Relaxed structures from a DFT study of these cases:
- a Zn vacancy near the interface of amorphous Al2O3 on amorphous InGaZn4O7
- a Zn vacancy with added H near the interface of amorphous Al2O3 on amorphous InGaZn4O7

They can include metastable forms and reference structures, such as a clean host or a free molecule. Learned potentials proposed many of the starting structures, and made any amorphous part.

A periodic cell (Al52Ga11HIn11O155Zn43, net moment 1 μB), relaxed in r2SCAN:
273
Lattice="11 0 0 0 11 0 0 0 25.5228" pbc="T T T"
O 2.176 0.315 0.021
Zn 3.571 4.391 0.045
Al 3.617 1.347 0.066
Zn 0.55 1.321 0.2
O 5.518 3.875 0.173
O 8.567 7.753 0.177
Al 10.675 4.575 0.352
Zn 2.257 6.956 0.374
Zn 10.521 7.902 0.441
Zn 5.088 8.626 0.388
Ga 6.645 0.492 0.513
O 7.004 9.722 0.594
In 7.559 5.806 0.668
O 3.208 8.831 0.8
Zn 8.634 2.273 1.439
O 3.003 5.593 1.445
O 6.013 7.191 1.433
O 3.976 1.844 1.725
O 10.438 1.528 1.847
O 6.887 1.337 2.132
O 7.77 3.947 2.068
O 10.858 4.457 2.143
O 0.885 7.59 2.094
In 7.764 8.437 2.125
In 5.712 3.165 2.278
Zn 4.481 6.489 2.394
Zn 1.363 5.686 2.58
O 8.674 6.565 2.554
Zn 2.392 8.862 2.654
Zn 10.764 10.869 2.812
O 9.571 9.336 2.966
Ga 3.086 0.918 3.08
O 1.709 10.646 3.068
Zn 0.36 2.757 3.161
O 4.894 4.843 3.33
Zn 10.527 7.67 3.545
In 8.959 4.792 3.63
O 3.829 7.874 3.644
O 6.989 9.54 3.686
Zn 6.356 0.562 3.848
O 2.182 2.403 3.809
O 4.444 10.93 3.83
O 5.483 2.457 4.398
O 1.967 5.447 4.44
Zn 5.295 8.913 4.477
Ga 8.7 9.99 4.618
O 10.226 3.345 4.701
In 3.434 3.826 4.677
O 10.334 0.135 4.804
Zn 5.772 5.721 4.841
O 0.987 8.345 4.853
O 9.97 6.29 5.021
Zn 2.663 7.256 5.112
Zn 1.086 10.302 5.24
O 7.59 4.976 5.28
O 7.709 0.4 5.37
O 6.4 7.353 5.584
Zn 4.399 0.514 5.699
In 0.397 4.804 5.74
O 8.987 8.62 5.826
Zn 9.491 1.563 5.902
Ga 8.183 6.85 5.899
In 6.487 3.177 6.144
O 4.662 4.657 6.09
O 2.539 0.24 6.17
O 5.103 9.71 6.254
O 1.883 3.571 6.625
In 10.825 7.942 6.61
O 3.355 7.67 6.865
Zn 6.734 10.706 6.945
Zn 1.601 1.637 7.006
O 5.509 1.383 7.066
O 8.263 2.466 7.123
Zn 5.51 8.105 7.304
O 0.611 6.144 7.406
O 0.875 9.511 7.413
Zn 2.981 9.581 7.359
O 10.779 1.486 7.558
O 8.697 6.826 7.74
Zn 4.681 5.082 7.979
O 6.219 3.935 8.15
Zn 2.357 6.808 8.242
O 6.909 9.47 8.437
Zn 9.75 2.853 8.524
Ga 2.011 3.836 8.486
Zn 4.3 1.174 8.579
Zn 7.336 5.49 8.555
O 5.724 6.662 8.597
Zn 0.11 10.837 8.581
Zn 7.032 2.273 8.748
O 2.643 2.135 8.856
O 3.963 10.269 8.922
Zn 10.26 5.69 8.958
O 3.126 5.135 9.124
O 8.772 4.48 9.279
In 8.592 8.429 9.281
O 0.411 3.983 9.352
O 9.602 10.216 9.711
O 5.73 1.39 9.946
O 2.352 7.735 9.874
O 8.592 2.049 10.045
O 10.415 7.309 9.968
Zn 5.772 10.164 10.009
O 1.296 0.007 10.16
Zn 5.552 7.222 10.428
In 2.909 9.594 10.672
Ga 8.607 0.399 10.844
O 7.483 7.543 10.837
In 2.232 1.724 10.96
Ga 0.95 7.317 10.977
Ga 8.433 3.695 11.064
Zn 3.433 5.145 11.236
O 6.62 3.956 11.311
Zn 0.468 4.357 11.337
O 4.811 8.816 11.253
O 7.202 10.377 11.319
Ga 5.454 2.511 11.374
Zn 10.95 10.222 11.364
O 3.74 3.216 11.49
O 9.684 4.834 11.736
O 3.488 0.288 11.829
O 1.64 5.834 11.981
O 4.936 6.124 11.962
O 1.104 8.848 11.992
O 9.827 0.481 12.203
O 0.79 2.641 12.152
H 9.045 7.853 12.527
Zn 6.545 5.351 12.757
O 9.283 8.738 12.848
O 8.411 2.62 12.855
Zn 4.718 7.812 13.006
Zn 7.519 9.582 13.017
O 5.641 1.64 13.102
Ga 10.176 2.092 13.145
Al 4.135 0.559 13.417
Zn 9.672 5.389 13.584
O 7.979 6.229 13.684
Zn 0.035 8.656 13.669
O 2.957 7.576 13.841
Zn 4.299 3.32 14.033
Al 1.941 6.114 13.99
Ga 7.094 2.456 14.11
Zn 1.58 2.71 14.127
O 6.295 8.325 14.143
O 2.704 4.48 14.174
O 0.168 6.745 14.167
O 3.208 1.705 14.274
O 10.493 3.806 14.319
O 6.154 4.097 14.318
O 4.208 10.013 14.343
O 0.163 1.323 14.449
O 7.147 10.655 14.623
O 1.232 9.693 14.81
Al 2.836 8.951 14.931
Al 7.561 7.312 14.998
Al 5.739 9.78 15.297
Al 0.338 0.045 15.552
O 7.774 1.907 15.758
O 1.735 6.026 15.916
O 9.041 7.821 15.882
O 9.69 10.439 15.944
Al 8.1 0.198 15.97
Al 10.712 3.811 16.048
Al 5.862 4.801 16.046
O 4.311 5.741 15.994
Al 0.094 6.755 16.004
O 4.563 3.29 16.148
Al 2.906 4.501 16.106
O 1.461 3.29 16.218
O 6.794 6.398 16.273
O 5.287 0.179 16.575
O 10.062 5.437 16.568
O 3.167 8.432 16.575
O 6.339 8.921 16.727
O 7.363 4.172 16.972
O 0.323 8.224 17.045
Al 9.721 8.995 16.977
O 0.886 0.555 17.063
Al 4.811 1.821 17.093
O 9.835 2.888 17.21
Al 3.517 6.522 17.423
Al 1.591 2.034 17.496
Al 7.947 2.559 17.51
Al 8.505 5.405 17.517
O 7.717 0.028 17.723
Al 6.409 7.483 17.822
Al 1.906 8.671 17.818
O 3.258 1.567 17.928
O 3.023 4.77 17.902
Al 6.057 10.273 17.996
O 6.145 2.348 18.199
O 5.014 6.57 18.455
O 7.767 6.624 18.592
O 2.413 7.225 18.629
O 9.466 9.448 18.677
O 2.199 10.053 18.835
O 1.076 2.968 18.901
O 8.779 1.921 19.078
Al 10.186 3.099 19.075
O 9.152 4.591 19.072
O 5.969 8.844 19.102
Al 8.922 0.16 19.238
Al 3.3 0.372 19.24
O 5.059 0.153 19.337
Al 2.484 4.2 19.454
Al 5.723 3.109 19.715
O 3.919 3.129 20.089
O 6.444 4.698 20.062
O 1.129 5.306 20.078
Al 8.182 5.629 20.15
Al 5.186 5.941 20.098
Al 9.989 8.511 20.068
O 0.716 8.42 20.153
O 10.659 0.263 20.269
Al 2.015 6.976 20.34
Al 1.168 10.155 20.421
O 9.345 6.991 20.478
O 3.56 5.598 20.646
Al 5.025 8.656 20.588
O 7.738 10.831 20.561
O 2.428 0.44 20.791
Al 6.081 0.361 20.866
O 10.524 3.042 20.93
O 3.295 8.352 20.994
O 5.876 2.084 21.149
O 5.844 7.17 21.207
Al 0.567 4.365 21.427
O 9.501 9.193 21.65
Al 10.73 1.445 21.666
O 5.287 9.998 21.676
Al 4.22 2.647 21.841
O 8.363 5.548 22.03
O 2.185 3.757 22.058
O 1.822 6.648 22.153
Al 9.022 7.298 22.198
Al 8.393 10.498 22.23
O 0.944 10.068 22.366
O 9.225 1.14 22.529
Al 3.276 5.345 22.516
Al 2.338 0.323 22.584
O 3.943 1.16 22.777
O 4.7 4.09 22.82
Al 2.96 8.079 22.765
O 1.051 1.618 22.945
O 6.828 0.333 23.01
O 10.783 4.812 22.971
O 7.627 7.931 23.024
Al 5.964 7.222 23.097
O 4.199 6.837 23.177
Al 8.949 4.58 23.343
O 10.428 7.499 23.289
O 7.545 3.38 23.405
Al 10.608 9.317 23.382
Al 5.061 10.575 23.399
O 3.247 9.854 23.507
Al 7.894 1.664 23.565
Al 0.81 6.358 23.67
Al 1.636 3.261 23.787
O 8.955 9.955 23.901
Al 6.03 4.214 24.002
O 2.272 5.09 24.101
O 5.75 8.873 24.106
O 6.52 5.878 24.221
O 1.929 7.868 24.246
Al 7.699 8.889 24.564
O 3.007 2.732 24.785
Al 2.118 9.569 25.035
O 5.045 0.417 25.095
O 0.381 3.152 25.115
O 9.069 4.734 25.128
O 0.291 9.548 25.099
O 8.019 1.473 25.29
O 0.339 6.142 25.44

A periodic cell (Al52Ga11HIn11O155Zn43, charge -1), relaxed in r2SCAN:
273
Lattice="11 0 0 0 11 0 0 0 25.5228" pbc="T T T"
Al 3.63 1.342 0.059
Zn 3.579 4.393 0.062
Zn 0.566 1.322 0.217
O 5.534 3.886 0.179
O 8.579 7.737 0.167
Al 10.682 4.572 0.361
Zn 2.24 6.966 0.4
Zn 5.089 8.609 0.376
Ga 6.649 0.471 0.524
Zn 10.522 7.902 0.499
O 7.011 9.703 0.576
In 7.554 5.78 0.68
O 3.21 8.831 0.794
O 2.996 5.593 1.449
O 5.993 7.179 1.413
Zn 8.642 2.236 1.454
O 3.986 1.827 1.72
O 10.45 1.509 1.845
O 6.891 1.31 2.137
O 7.788 3.907 2.073
O 10.867 4.444 2.147
O 0.882 7.582 2.128
In 7.762 8.411 2.115
In 5.731 3.151 2.291
Zn 4.475 6.489 2.406
O 8.601 6.516 2.527
Zn 1.361 5.679 2.606
Zn 2.405 8.864 2.659
Zn 10.792 10.841 2.813
O 9.58 9.318 2.912
O 1.725 10.642 3.006
Ga 3.091 0.907 3.086
Zn 0.364 2.734 3.17
O 4.892 4.837 3.321
In 8.969 4.773 3.636
Zn 10.535 7.696 3.633
O 6.981 9.553 3.637
O 3.825 7.877 3.651
O 2.192 2.395 3.805
Zn 6.341 0.588 3.888
O 4.439 10.942 3.865
O 5.537 2.48 4.392
O 1.998 5.427 4.446
Zn 5.326 8.892 4.473
Ga 8.682 9.975 4.572
O 10.232 3.296 4.708
In 3.455 3.799 4.685
O 10.329 0.11 4.784
Zn 5.777 5.693 4.833
O 0.942 8.317 4.936
O 10.004 6.21 4.975
Zn 2.626 7.267 5.112
O 7.599 4.965 5.285
O 7.728 0.384 5.361
Zn 0.996 10.244 5.364
O 6.386 7.331 5.558
In 0.418 4.776 5.737
O 9.004 8.537 5.66
Zn 4.375 0.439 5.756
Zn 9.485 1.55 5.881
Ga 8.158 6.812 5.921
O 4.687 4.614 6.102
O 2.507 0.18 6.207
In 6.5 3.196 6.196
O 5.212 9.715 6.238
O 1.906 3.533 6.618
In 10.73 7.867 6.723
O 3.304 7.732 6.849
Zn 1.617 1.614 7.038
Zn 6.795 10.718 6.983
O 5.501 1.395 7.05
O 8.255 2.411 7.133
Zn 5.439 8.12 7.273
O 0.671 6.082 7.416
O 0.78 9.493 7.437
Zn 2.861 9.567 7.455
O 10.783 1.455 7.554
O 8.862 6.893 7.69
Zn 4.723 5.076 7.981
O 6.288 3.996 8.222
Zn 2.409 6.786 8.246
Zn 9.774 2.825 8.508
Ga 2.035 3.834 8.474
O 5.572 6.725 8.531
O 6.983 9.526 8.499
Zn 4.335 1.165 8.58
Zn 0.056 10.827 8.618
Zn 7.072 2.312 8.789
O 2.681 2.134 8.857
Zn 7.302 5.591 8.945
O 3.964 10.268 8.918
Zn 10.271 5.665 8.966
O 3.151 5.116 9.132
O 8.836 4.412 9.247
O 0.464 3.941 9.382
In 8.56 8.352 9.458
O 9.621 10.153 9.793
O 5.756 1.387 9.949
O 2.409 7.744 9.873
O 10.5 7.283 9.961
Zn 5.822 10.169 10.02
O 8.639 2.009 10.067
O 1.318 0.013 10.154
Zn 5.574 7.28 10.396
O 7.494 6.919 10.452
In 2.948 9.604 10.69
Ga 8.633 0.375 10.888
In 2.258 1.737 10.947
Ga 8.503 3.68 11.045
Ga 1.009 7.31 10.974
Zn 3.484 5.154 11.206
O 6.682 3.933 11.299
Zn 0.53 4.354 11.338
O 4.843 8.848 11.275
Ga 5.497 2.508 11.376
Zn 10.997 10.221 11.371
O 7.225 10.376 11.366
O 3.786 3.222 11.527
O 9.745 4.799 11.749
O 3.496 0.31 11.847
O 1.692 5.836 11.998
O 4.958 6.133 11.959
O 1.142 8.84 12.002
O 0.83 2.631 12.174
O 9.861 0.446 12.255
Zn 6.637 5.419 12.64
H 8.997 7.735 12.708
O 9.271 8.662 12.837
O 8.452 2.608 12.867
Zn 4.744 7.808 12.993
O 5.678 1.647 13.111
Zn 7.554 9.596 13.051
Ga 10.212 2.084 13.154
Al 4.164 0.579 13.426
Zn 9.709 5.382 13.58
O 8.031 6.265 13.669
Zn 0.038 8.644 13.652
O 2.989 7.584 13.851
Zn 4.334 3.357 13.967
Al 1.983 6.119 13.982
Ga 7.124 2.49 14.109
Zn 1.619 2.709 14.132
O 2.729 4.486 14.19
O 0.212 6.743 14.193
O 6.306 8.325 14.153
O 3.257 1.73 14.296
O 10.525 3.815 14.333
O 6.191 4.133 14.286
O 4.221 10.03 14.35
O 0.194 1.342 14.479
O 7.165 10.644 14.65
O 1.238 9.691 14.802
Al 2.85 8.965 14.925
Al 7.574 7.319 14.999
Al 5.746 9.779 15.303
Al 0.361 0.044 15.557
O 7.79 1.911 15.764
O 1.798 6.039 15.949
O 9.029 7.847 15.893
Al 8.118 0.205 15.981
Al 5.891 4.803 16.02
O 4.345 5.746 15.998
Al 0.159 6.748 16.023
O 9.712 10.454 15.958
O 4.601 3.299 16.137
Al 10.744 3.817 16.055
Al 2.957 4.484 16.107
O 1.491 3.296 16.229
O 6.828 6.395 16.278
O 5.303 0.184 16.582
O 10.096 5.451 16.58
O 3.178 8.453 16.574
O 6.315 8.914 16.738
O 7.391 4.176 16.957
O 0.34 8.23 17.049
Al 9.737 9.001 16.977
O 0.924 0.546 17.067
Al 4.833 1.829 17.082
O 9.863 2.892 17.211
Al 3.514 6.52 17.407
Al 1.615 2.033 17.498
Al 7.97 2.571 17.507
Al 8.517 5.421 17.505
O 7.73 0.011 17.729
Al 6.414 7.482 17.826
Al 1.925 8.683 17.821
O 3.284 1.574 17.93
O 3.057 4.759 17.908
Al 6.065 10.271 18.001
O 6.167 2.353 18.197
O 5.012 6.585 18.456
O 7.773 6.623 18.598
O 2.417 7.225 18.624
O 9.49 9.449 18.681
O 2.222 10.056 18.849
O 1.096 2.962 18.906
O 8.799 1.916 19.068
Al 10.204 3.101 19.073
O 9.159 4.588 19.064
O 5.994 8.846 19.115
Al 8.935 0.156 19.236
Al 3.319 0.381 19.248
O 5.077 0.156 19.346
Al 2.503 4.198 19.46
Al 5.735 3.102 19.714
O 3.932 3.116 20.095
O 6.45 4.694 20.056
O 1.139 5.303 20.073
Al 8.193 5.625 20.145
Al 5.193 5.937 20.089
Al 10.006 8.507 20.069
O 0.733 8.422 20.16
O 10.675 0.265 20.274
Al 2.028 6.973 20.338
Al 1.182 10.158 20.43
O 9.365 6.984 20.472
O 3.569 5.587 20.641
Al 5.039 8.649 20.588
O 7.756 10.832 20.562
O 2.443 0.44 20.801
Al 6.1 0.356 20.879
O 10.534 3.044 20.928
O 3.31 8.34 20.992
O 5.895 2.082 21.151
O 5.854 7.16 21.204
Al 0.577 4.367 21.429
O 9.512 9.187 21.645
Al 10.742 1.448 21.669
O 5.298 9.992 21.675
Al 4.24 2.639 21.844
O 8.375 5.542 22.022
O 2.194 3.758 22.056
O 1.833 6.64 22.151
Al 9.036 7.293 22.193
Al 8.412 10.494 22.229
O 0.951 10.07 22.377
O 9.238 1.139 22.533
Al 3.284 5.336 22.517
Al 2.347 0.323 22.598
O 3.957 1.155 22.781
O 4.712 4.083 22.819
Al 2.974 8.067 22.765
O 1.064 1.624 22.942
O 6.84 0.327 22.998
O 10.79 4.809 22.972
O 7.64 7.926 23.015
Al 5.978 7.213 23.093
O 4.212 6.824 23.172
Al 8.954 4.581 23.347
O 10.443 7.492 23.278
O 7.553 3.373 23.405
Al 10.621 9.306 23.396
Al 5.072 10.56 23.399
O 3.26 9.841 23.498
Al 7.903 1.657 23.569
Al 0.821 6.356 23.677
Al 1.651 3.264 23.792
O 8.968 9.948 23.898
Al 6.039 4.209 24.005
O 2.279 5.087 24.101
O 5.756 8.861 24.093
O 6.54 5.87 24.209
O 1.942 7.858 24.244
Al 7.715 8.874 24.562
O 3.03 2.738 24.784
Al 2.125 9.562 25.028
O 5.056 0.406 25.089
O 0.399 3.153 25.12
O 9.078 4.726 25.128
O 0.301 9.528 25.11
O 8.019 1.457 25.291
O 0.342 6.143 25.446
O 2.184 0.319 25.489

A periodic cell (Al52Ga11HIn11O155Zn43, charge -1), relaxed in r2SCAN:
273
Lattice="11 0 0 0 11 0 0 0 25.5228" pbc="T T T"
Al 3.613 1.345 0.01
Zn 3.556 4.394 0.05
Zn 0.547 1.301 0.237
O 5.516 3.899 0.167
O 8.561 7.734 0.16
Al 10.658 4.561 0.342
Zn 2.218 6.971 0.396
Zn 5.064 8.606 0.355
Ga 6.625 0.459 0.499
Zn 10.5 7.895 0.494
O 6.992 9.693 0.57
In 7.514 5.768 0.66
O 3.188 8.83 0.772
Zn 8.626 2.197 1.441
O 2.964 5.585 1.436
O 5.952 7.176 1.384
O 3.96 1.833 1.673
O 10.424 1.48 1.856
O 7.761 3.861 2.036
O 6.853 1.293 2.115
O 10.832 4.425 2.133
O 0.856 7.579 2.126
In 7.727 8.394 2.114
In 5.701 3.139 2.28
Zn 4.447 6.48 2.386
O 8.514 6.479 2.496
Zn 1.326 5.669 2.587
Zn 2.39 8.874 2.646
O 1.705 10.659 2.85
O 9.534 9.311 2.938
Zn 10.782 10.822 2.882
Ga 3.057 0.906 3.027
Zn 0.351 2.71 3.161
O 4.874 4.833 3.309
In 8.967 4.726 3.56
Zn 10.535 7.714 3.645
O 3.785 7.859 3.636
O 6.93 9.506 3.658
Zn 6.308 0.518 3.822
O 2.178 2.387 3.78
O 4.392 10.922 3.812
O 5.441 2.449 4.389
O 1.966 5.398 4.423
Zn 5.262 8.859 4.505
Ga 8.643 9.937 4.6
O 10.218 3.26 4.707
In 3.442 3.788 4.672
O 10.32 0.061 4.843
Zn 5.728 5.732 4.823
O 9.985 6.16 4.882
O 0.887 8.313 4.967
Zn 2.556 7.247 5.087
O 7.553 4.902 5.171
O 7.701 0.411 5.291
O 6.426 7.318 5.584
Zn 0.946 10.203 5.57
Zn 4.364 0.568 5.656
In 0.397 4.762 5.719
O 8.945 8.477 5.67
Ga 8.193 6.681 5.831
Zn 9.49 1.546 5.877
O 4.668 4.629 6.089
O 2.526 0.181 6.235
In 6.485 3.228 6.161
O 5.13 9.756 6.226
O 1.875 3.519 6.63
O 3.297 7.665 6.782
In 10.632 7.87 6.772
O 5.441 1.484 7.026
Zn 6.775 10.912 6.955
Zn 1.622 1.586 7.119
O 8.232 2.384 7.131
Zn 5.964 8.307 7.344
Zn 3.304 9.534 7.258
O 0.677 6.095 7.395
O 0.695 9.458 7.471
O 10.777 1.427 7.621
O 8.894 6.579 7.572
Zn 4.799 5.227 7.924
O 6.357 4.093 8.172
Zn 2.404 6.851 8.211
O 6.944 9.7 8.402
Zn 9.746 2.785 8.523
Ga 2.087 3.882 8.461
O 5.712 6.817 8.517
Zn 4.338 1.18 8.584
Zn 0.055 10.763 8.683
Zn 7.034 2.386 8.783
Zn 10.31 5.628 8.82
Zn 7.448 5.696 8.835
O 2.704 2.177 8.884
O 3.978 10.304 8.915
O 3.22 5.166 9.099
O 0.535 4.002 9.421
O 8.886 4.37 9.361
O 2.371 7.759 9.857
O 9.721 10.054 9.943
O 5.783 1.383 9.953
Zn 5.866 10.162 9.971
O 8.598 1.955 10.074
O 1.314 0.061 10.216
O 10.472 6.945 10.305
Zn 5.576 7.287 10.366
O 7.484 6.74 10.63
In 2.954 9.636 10.639
In 8.793 8.292 10.669
Ga 8.659 0.318 10.869
In 2.278 1.77 10.961
Ga 8.451 3.607 11.067
Zn 3.534 5.164 11.148
Ga 1.104 7.304 11.069
H 9.71 5.7 11.228
O 4.851 8.864 11.232
O 6.654 3.92 11.294
Zn 0.622 4.37 11.347
O 7.362 10.116 11.318
Ga 5.488 2.489 11.38
O 3.796 3.243 11.558
Zn 0.078 10.336 11.556
O 3.546 0.337 11.817
O 9.739 4.887 11.796
O 4.946 6.169 11.939
O 1.216 8.869 12.026
O 1.756 5.819 12.054
O 0.823 2.664 12.187
O 9.814 0.536 12.295
Zn 6.692 5.525 12.501
O 9.359 8.697 12.684
O 8.492 2.748 12.863
Zn 4.756 7.854 12.968
O 5.752 1.604 13.077
Ga 10.225 2.135 13.198
Zn 7.731 9.584 13.17
Al 4.211 0.58 13.401
Zn 10.992 8.618 13.641
Zn 9.713 5.474 13.737
O 7.994 6.192 13.73
Zn 4.343 3.402 13.923
O 3.022 7.588 13.866
Al 2.039 6.121 14.02
Ga 7.128 2.54 14.091
Zn 1.66 2.699 14.157
O 2.732 4.477 14.229
O 0.261 6.738 14.237
O 6.311 8.327 14.151
O 3.312 1.752 14.251
O 10.53 3.843 14.335
O 6.164 4.135 14.271
O 4.227 10.037 14.331
O 0.228 1.358 14.484
O 7.166 10.647 14.654
O 1.22 9.686 14.781
Al 2.845 8.985 14.912
Al 7.554 7.31 14.995
Al 5.743 9.774 15.296
Al 0.363 0.04 15.55
O 7.816 1.928 15.727
O 9.003 7.884 15.86
O 9.71 10.472 15.947
Al 8.117 0.222 15.978
Al 5.897 4.803 16.006
O 4.358 5.742 16.006
O 1.852 6.052 15.999
O 4.595 3.297 16.145
Al 10.756 3.823 16.064
Al 2.998 4.45 16.135
Al 0.221 6.746 16.067
O 1.498 3.292 16.239
O 6.839 6.396 16.3
O 5.306 0.192 16.568
O 10.103 5.47 16.571
O 3.167 8.491 16.564
O 6.299 8.918 16.737
O 7.398 4.174 16.928
O 0.333 8.246 17.049
Al 9.726 9.011 16.961
O 0.932 0.536 17.059
Al 4.831 1.828 17.084
O 9.869 2.892 17.201
Al 3.491 6.513 17.398
Al 1.609 2.026 17.509
Al 7.974 2.578 17.497
Al 8.494 5.444 17.484
O 7.726 0.025 17.717
Al 6.399 7.493 17.832
Al 1.926 8.707 17.818
O 3.28 1.572 17.929
O 3.069 4.747 17.928
Al 6.059 10.279 17.995
O 6.172 2.358 18.186
O 4.99 6.605 18.457
O 7.761 6.633 18.601
O 2.397 7.232 18.607
O 9.478 9.451 18.666
O 1.087 2.958 18.911
O 2.221 10.068 18.857
O 9.143 4.593 19.037
O 8.797 1.921 19.055
Al 10.196 3.109 19.068
O 5.992 8.858 19.112
Al 8.933 0.161 19.23
O 5.077 0.17 19.338
Al 3.318 0.392 19.261
Al 2.503 4.198 19.481
Al 5.731 3.096 19.708
O 6.438 4.693 20.038
O 3.927 3.096 20.096
O 1.119 5.309 20.055
Al 8.185 5.626 20.133
Al 5.177 5.932 20.078
Al 9.996 8.507 20.055
O 0.723 8.432 20.15
O 10.666 0.271 20.264
Al 2.007 6.978 20.323
Al 1.173 10.164 20.432
O 9.37 6.977 20.461
O 7.753 10.832 20.549
O 3.553 5.572 20.627
Al 5.025 8.641 20.574
O 2.434 0.442 20.809
Al 6.1 0.351 20.879
O 10.508 3.057 20.919
O 3.297 8.328 20.976
O 5.897 2.079 21.147
O 5.84 7.154 21.191
Al 0.553 4.382 21.418
O 9.499 9.183 21.631
Al 10.726 1.459 21.657
O 5.282 9.985 21.657
Al 4.244 2.625 21.842
O 2.167 3.769 22.035
O 8.361 5.539 22.004
O 1.814 6.637 22.135
Al 9.026 7.292 22.179
Al 8.404 10.489 22.218
O 0.933 10.073 22.377
O 9.223 1.139 22.52
Al 3.263 5.329 22.505
Al 2.328 0.326 22.607
O 3.949 1.147 22.779
O 4.695 4.079 22.805
Al 2.96 8.058 22.751
O 1.046 1.635 22.919
O 6.826 0.32 22.973
O 10.769 4.807 22.967
O 7.628 7.921 23.001
Al 5.964 7.209 23.077
O 4.197 6.816 23.157
Al 8.931 4.58 23.335
O 10.428 7.489 23.27
O 7.532 3.369 23.39
Al 10.607 9.301 23.394
Al 5.054 10.543 23.382
O 3.25 9.823 23.475
Al 7.884 1.653 23.551
Al 0.806 6.353 23.671
Al 1.624 3.264 23.776
O 8.953 9.944 23.887
Al 6.019 4.206 23.991
O 2.255 5.087 24.087
O 5.744 8.855 24.076
O 6.529 5.864 24.184
O 1.924 7.85 24.229
Al 7.703 8.866 24.554
O 3.022 2.749 24.746
Al 2.106 9.556 25.007
O 5.037 0.393 25.066
O 0.387 3.138 25.121
O 9.055 4.722 25.112
O 0.284 9.518 25.105
O 7.996 1.443 25.271
O 2.165 0.328 25.399
O 0.323 6.136 25.442
